Relaxed structures: Fm-3m KI(100) on Pbca HfO2(001)

2 cells of KI(100) on 1 of HfO2(001), with [011] along [100]; the film is strained by +1.6% and +0.5% in the plane and +0.1% along its normal. The learned potential PET-MAD placed the film on the substrate, for up to three pairs of terminations. DFT then relaxed up to 6 Å on each side of the interface, with the rest of the substrate held and the rest of the film rigid, and the same atoms of each slab alone.

The interface (28 Hf, 12 I, 12 K and 56 O atoms), relaxed in r2SCAN+rVV10:
108
Lattice="5.037 0 0 0 9.9676 0 0 0 51.2" pbc="T T F"
O 2.62 4.955 6.829
O 4.933 9.943 6.831
O 0.306 2.807 7.093
O 2.214 7.791 7.092
Hf 3.788 3.776 7.856
Hf 3.769 8.76 7.858
Hf 0.967 1.214 8.031
Hf 1.555 6.196 8.03
O 2.897 2.089 8.439
O 4.663 7.073 8.438
O 0.092 4.8 9.155
O 2.43 9.782 9.157
O 2.598 4.78 9.334
O 4.961 9.766 9.335
O 0.425 2.192 9.793
O 2.095 7.175 9.792
Hf 3.688 1.139 10.307
Hf 3.872 6.123 10.305
Hf 1.298 3.841 10.69
Hf 1.223 8.825 10.69
O 3.108 2.874 11.186
O 4.449 7.86 11.185
O 2.475 0.21 11.736
O 0.046 5.194 11.735
O 4.986 0.265 11.906
O 2.572 5.249 11.905
O 0.662 2.902 12.486
O 1.856 7.885 12.486
Hf 3.807 3.836 12.948
Hf 3.749 8.819 12.948
Hf 1.288 1.148 13.313
Hf 1.23 6.132 13.313
O 3.181 2.082 13.776
O 4.375 7.066 13.776
O 2.506 4.749 14.373
O 0.012 9.733 14.373
O 5.025 4.749 14.495
O 2.531 9.733 14.495
O 0.662 2.082 15.093
O 1.856 7.066 15.093
Hf 3.807 1.148 15.555
Hf 3.749 6.132 15.555
Hf 1.288 3.836 15.92
Hf 1.23 8.819 15.92
O 3.181 2.902 16.383
O 4.375 7.885 16.383
O 2.506 0.234 16.98
O 0.012 5.218 16.98
O 5.025 0.234 17.102
O 2.531 5.218 17.102
O 0.662 2.902 17.7
O 1.856 7.885 17.7
Hf 3.807 3.836 18.162
Hf 3.749 8.819 18.162
Hf 1.288 1.148 18.527
Hf 1.23 6.132 18.527
O 3.181 2.082 18.989
O 4.375 7.066 18.989
O 2.47 4.718 19.569
O 0.06 9.695 19.564
O 4.994 4.765 19.745
O 2.574 9.758 19.743
O 0.608 2.095 20.281
O 1.913 7.079 20.302
Hf 3.804 1.179 20.796
Hf 3.734 6.105 20.79
Hf 1.325 8.836 21.129
Hf 1.186 3.839 21.168
O 2.975 2.821 21.689
O 4.573 7.772 21.658
O 0.053 0.181 22.132
O 2.436 5.187 22.176
O 2.567 0.209 22.306
O 4.953 5.173 22.328
O 0.363 2.85 22.903
O 2.076 7.901 23.023
Hf 3.997 8.76 23.389
Hf 3.533 3.795 23.523
Hf 1.195 1.222 23.611
Hf 1.231 6.205 23.63
O 2.769 2.18 24.364
O 4.683 7.188 24.367
O 4.937 0.116 24.613
O 2.533 5.16 24.657
I 0.279 3.625 26.242
K 3.654 0.922 26.812
K 3.69 6.349 26.797
I 1.334 8.559 27.125
K 1.117 3.549 30.281
I 3.653 1.091 30.352
I 3.652 5.993 30.352
K 1.138 8.519 30.453
K 3.652 1.039 33.858
I 1.134 3.531 33.858
K 3.652 6.023 33.858
I 1.134 8.514 33.858
I 3.652 1.039 37.366
K 1.134 3.531 37.366
I 3.652 6.023 37.366
K 1.134 8.514 37.366
K 3.662 1.048 40.876
I 1.139 3.539 40.852
K 3.662 6.032 40.876
I 1.139 8.523 40.852
K 1.139 3.538 44.318
K 1.139 8.522 44.318
I 3.656 1.048 44.38
I 3.656 6.032 44.38

The strained slab of Fm-3m KI(100) alone (12 I and 12 K atoms), relaxed in r2SCAN+rVV10:
24
Lattice="5.037 0 0 0 9.9676 0 0 0 30.72" pbc="T T F"
I 1.134 3.495 6.592
I 1.134 8.479 6.592
K 3.654 1.002 6.654
K 3.654 5.985 6.654
I 3.651 1 10.121
K 1.134 3.49 10.096
I 3.651 5.984 10.121
K 1.134 8.474 10.096
K 3.65 0.993 13.605
I 1.131 3.485 13.605
K 3.65 5.977 13.605
I 1.131 8.469 13.605
I 3.65 0.993 17.114
K 1.131 3.485 17.114
I 3.65 5.977 17.114
K 1.131 8.469 17.114
K 3.659 1.002 20.624
I 1.136 3.494 20.599
K 3.659 5.986 20.624
I 1.136 8.477 20.599
I 3.653 1.002 24.128
K 1.136 3.493 24.065
I 3.653 5.986 24.128
K 1.136 8.477 24.065
